Relaxed surfaces of Cs3VTe4 (Pnma)

Miller indices refer to the conventional cell with roughly a = 10.7 Å, b = 12.3 Å, c = 10.6 Å. A slab's termination, or an adsorbate's site, needn't be the most stable one. Unless it was free, the lattice is the bulk crystal's, which may come from another functional.

A (221) slab (36 Cs, 48 Te and 12 V atoms), relaxed in r2SCAN+rVV10 with the first 45 atoms held:
96
Lattice="16.3502 0 0 6.9651 22.778 0 0 0 29.9756" pbc="T T F"
Te 3.559 6.995 12.44
Te 20.634 18.178 12.402
V 1.594 0.834 12.54
Cs 4.557 10.726 12.617
Te 10.895 22.764 12.702
Cs 10.731 4.925 12.899
Cs 8.74 14.081 12.995
Cs 5.258 3.614 13.344
Te 11.358 16.855 13.267
Te 5.007 14.347 13.433
Te 1.525 3.125 13.496
Cs 14.152 2.473 13.573
Cs 17.634 14.783 13.923
Te 7.041 22.107 13.853
Te 17.152 10.897 13.961
V 13.693 17.382 13.951
Te 11.004 0.402 14.227
V 21.427 16.695 14.237
Te 11.729 11.97 14.335
Cs 17.486 19.294 14.265
Cs 14.004 8.826 14.615
Te 10.28 8.174 14.692
Cs 6.547 7.685 14.844
Te 13.763 19.73 14.756
Te 7.413 17.222 14.922
Cs 10.03 19.995 15.194
Cs 17.425 6.374 15.289
Te 7.875 11.313 15.486
Cs 7.248 0.572 15.571
V 10.211 10.464 15.648
Te 8.246 4.304 15.749
Te 14.486 15.898 15.787
Te 13.669 5.354 16.181
Te 19.909 16.949 16.219
V 17.945 10.788 16.319
Cs 20.907 20.68 16.396
Te 3.93 9.94 16.481
Cs 10.731 14.879 16.679
Cs 1.775 1.257 16.774
Te 4.393 4.031 17.046
Cs 5.258 13.568 17.124
Te 14.392 1.523 17.212
Te 17.875 13.079 17.275
Cs 14.152 12.427 17.353
Te 16.427 9.283 17.633
Te 15.169 7.154 8.251
Cs 8.736 4.105 9.043
Te 4.834 4.942 9.104
Cs 4.578 1.318 9.313
Te 5.104 9.021 9.297
Te 11.482 6.626 9.607
Cs 17.415 4.694 10.041
Te 0.886 0.785 10.147
V 13.737 7.443 10.223
Cs 17.453 9.116 10.435
Te 11.668 2.025 10.547
V 5.253 6.916 10.571
Te 13.667 9.892 10.895
Te 17.253 21.01 10.853
Cs 20.869 21.81 10.928
Cs 9.918 9.578 11.122
Cs 13.648 20.5 11.117
Te 7.541 6.637 11.534
Te 7.816 1.37 11.674
Cs 8.088 19.221 11.733
V 10.181 0.51 11.847
Te 15.212 17.112 12
Cs 14.169 13.405 12.075
Te 14.669 6.106 12.152
V 6.741 4.429 17.749
Te 16.936 20.808 17.705
Cs 10.707 1.878 17.807
V 14.526 3.881 18.027
Te 10.939 10.479 18.033
Te 11.675 21.877 18.047
Cs 10.708 6.468 18.193
Cs 13.864 18.776 18.385
Te 16.911 4.339 18.684
Cs 6.566 17.709 18.714
Te 7.702 21.178 18.73
Te 6.862 6.694 18.814
Cs 17.454 16.712 18.845
Te 10.26 18.042 18.802
Cs 3.055 7.134 18.944
Cs 7.293 10.199 18.973
Te 7.34 2.698 19.398
V 10.016 20.492 19.357
Te 13.082 4.068 20.013
Te 20.026 19.55 20.056
V 17.748 20.57 20.087
Cs 3.571 2.041 20.229
Cs 14.509 0.397 20.824
Te 10.823 0.018 21.153
Cs 14.046 22.148 21.178
Te 16.194 19.092 21.367
Te 10.379 20.977 21.728

A (101) slab (24 Cs, 32 Te and 8 V atoms), relaxed in r2SCAN+rVV10 with the first 42 atoms held:
64
Lattice="12.3875 0 0 0 15.0747 0 0 0 35.1802" pbc="T T F"
Cs 6.668 1.902 12.595
Cs 11.913 1.902 12.595
Te 3.097 3.267 13.35
Te 9.291 10.81 13.344
Te 3.097 7.764 13.444
Te 9.291 14.797 14.199
Te 9.291 4.219 14.293
Te 3.097 11.751 14.299
Cs 0.474 5.585 15.048
Cs 5.719 5.585 15.048
V 3.097 9.44 15.276
V 3.097 2.285 15.659
Cs 9.291 7.811 15.727
Cs 6.668 12.503 15.666
Cs 11.913 12.503 15.666
Te 1.032 0.929 15.972
Te 5.162 0.929 15.972
Te 1.032 9.123 16.631
Te 5.162 9.123 16.631
Cs 9.291 1.829 17.287
Te 3.097 4.112 17.339
Te 9.291 10.894 17.841
Cs 3.097 13.177 17.893
Te 7.226 5.883 18.549
Te 11.355 5.883 18.549
Te 7.226 14.078 19.208
Te 11.355 14.078 19.208
Cs 0.474 2.504 19.515
Cs 5.719 2.504 19.515
Cs 3.097 7.196 19.453
V 9.291 12.722 19.522
V 9.291 5.567 19.905
Cs 6.668 9.422 20.132
Cs 11.913 9.422 20.132
Te 9.291 3.255 20.881
Te 3.097 10.787 20.887
Te 3.097 0.209 20.982
Te 9.291 7.243 21.736
Te 3.097 4.197 21.836
Te 9.291 11.74 21.831
Cs 0.474 13.105 22.585
Cs 5.719 13.105 22.585
Cs 9.291 0.331 8.664
Cs 9.291 9.303 9.959
Te 9.291 3.593 10.224
Te 7.233 13.352 10.956
Te 11.348 13.352 10.956
Te 7.265 6.729 11.787
Te 11.316 6.729 11.787
V 9.291 5.313 12.025
Cs 0.476 10.109 12.25
Cs 5.718 10.109 12.25
V 9.291 13.112 12.36
V 3.097 1.895 22.82
Cs 6.67 4.897 22.93
Cs 11.911 4.897 22.93
V 3.097 9.693 23.156
Te 1.071 8.278 23.393
Te 5.122 8.278 23.393
Te 1.04 1.654 24.224
Te 5.154 1.654 24.224
Te 3.097 11.414 24.957
Cs 3.097 5.704 25.221
Cs 3.097 14.675 26.516

A (320) slab (48 Cs, 64 Te and 16 V atoms), relaxed in r2SCAN+rVV10 with the first 76 atoms held:
128
Lattice="10.6474 0 0 0 42.8552 0 0 0 32.2385" pbc="T T F"
Cs 1.102 23.293 12.476
Te 2.573 30.535 12.649
V 5.053 30.588 12.742
Te 5.789 32.967 12.738
Te 4.859 40.155 12.817
Cs 7.493 26.549 12.879
Cs 2.169 13.537 13.19
Te 0.465 7.118 13.331
V 10.377 9.497 13.328
Te 10.182 42.785 13.252
Te 7.896 9.55 13.42
Cs 6.425 16.792 13.593
Cs 2.169 34.141 13.663
Te 5.994 2.631 13.809
Te 4.653 24.055 13.802
Cs 8.478 35.4 13.949
Cs 4.222 9.894 14.019
Te 2.751 17.136 14.191
V 0.271 17.189 14.284
Te 10.182 19.568 14.28
Cs 8.478 13.149 14.421
Te 0.465 26.756 14.359
Cs 3.155 0.137 14.733
Te 5.789 29.386 14.795
Te 4.859 36.574 14.874
V 5.594 38.953 14.87
Te 8.075 39.006 14.963
Cs 9.546 3.393 15.135
Cs 3.155 20.742 15.205
Te 0.67 10.656 15.345
Te 9.977 32.087 15.352
Cs 7.493 22 15.491
Cs 1.102 39.35 15.561
Te 2.573 3.736 15.734
V 5.053 3.79 15.826
Te 5.789 6.169 15.823
Te 4.859 13.357 15.902
Cs 7.493 42.605 15.963
Te 10.182 15.987 16.337
Cs 2.169 29.593 16.275
Te 0.465 23.175 16.416
V 10.377 25.554 16.412
Te 7.896 25.607 16.505
Cs 2.169 7.343 16.748
Cs 6.425 32.849 16.678
Te 5.994 18.688 16.894
Te 4.653 40.111 16.887
Cs 8.478 8.601 17.033
Cs 4.222 25.951 17.103
Te 2.751 33.192 17.276
V 0.271 33.245 17.369
Te 10.182 35.625 17.365
Te 0.465 42.812 17.444
Cs 8.478 29.206 17.506
Cs 3.155 16.194 17.817
Te 5.789 2.587 17.879
Te 4.859 9.775 17.958
V 5.594 12.154 17.955
Te 8.075 12.208 18.047
Cs 9.546 19.449 18.22
Cs 3.155 36.799 18.29
Te 9.977 5.289 18.436
Te 0.67 26.712 18.429
Cs 1.102 12.551 18.646
Cs 7.493 38.057 18.576
Te 2.573 19.793 18.818
V 5.053 19.846 18.911
Te 5.789 22.225 18.907
Cs 7.493 15.807 19.048
Te 4.859 29.413 18.986
Cs 2.169 2.795 19.36
Te 10.182 32.043 19.422
Te 0.465 39.231 19.501
V 10.377 41.61 19.497
Te 7.896 41.664 19.59
Cs 6.425 6.05 19.762
Te 1.107 36.787 8.428
Cs 7.237 32.899 9.249
Te 9.968 42.65 9.183
Te 4.259 23.484 9.894
Te 7.958 36.502 10.016
Cs 2.019 40.178 10.093
V 10.409 36.072 10.348
Te 6.031 29.462 10.717
Te 0.012 33.617 10.71
Cs 6.704 0.775 10.776
Cs 8.738 19.537 10.812
Te 2.767 0.996 10.97
V 0.263 1.029 11.117
Te 9.973 3.332 11.15
Cs 4.245 36.525 11.063
Te 0.613 10.644 11.354
Cs 8.508 39.88 11.394
Te 8.021 23.145 11.546
Cs 3.362 26.91 11.602
V 5.559 22.732 11.833
Cs 2.827 4.543 12.014
Te 5.284 20.276 12.191
Te 9.964 16.048 12.27
Cs 9.401 30.344 12.296
Te 0.64 37.376 12.346
Cs 7.652 5.992 12.406
Cs 2.329 23.352 19.832
Te 5.964 34.822 19.892
Cs 4.078 41.855 19.943
Te 10.608 9.067 20.048
Te 4.641 13.295 19.969
Cs 8.151 24.801 20.225
V 0.235 6.612 20.406
Cs 8.686 2.433 20.636
Te 2.698 6.198 20.693
Cs 3.184 32.319 20.845
Te 5.937 18.7 20.885
Te 4.65 26.011 21.089
V 5.586 28.315 21.121
Cs 9.568 35.674 21.176
Te 8.091 28.348 21.268
Cs 3.415 9.807 21.426
Cs 1.381 28.569 21.462
Te 5.336 38.581 21.528
Te 0.708 42.736 21.521
V 5.086 36.127 21.891
Cs 7.343 32.021 22.146
Te 2.634 35.696 22.223
Te 9.582 5.859 22.344
Cs 1.913 39.299 22.99
Te 4.645 29.548 23.055
Te 6.43 35.411 23.81
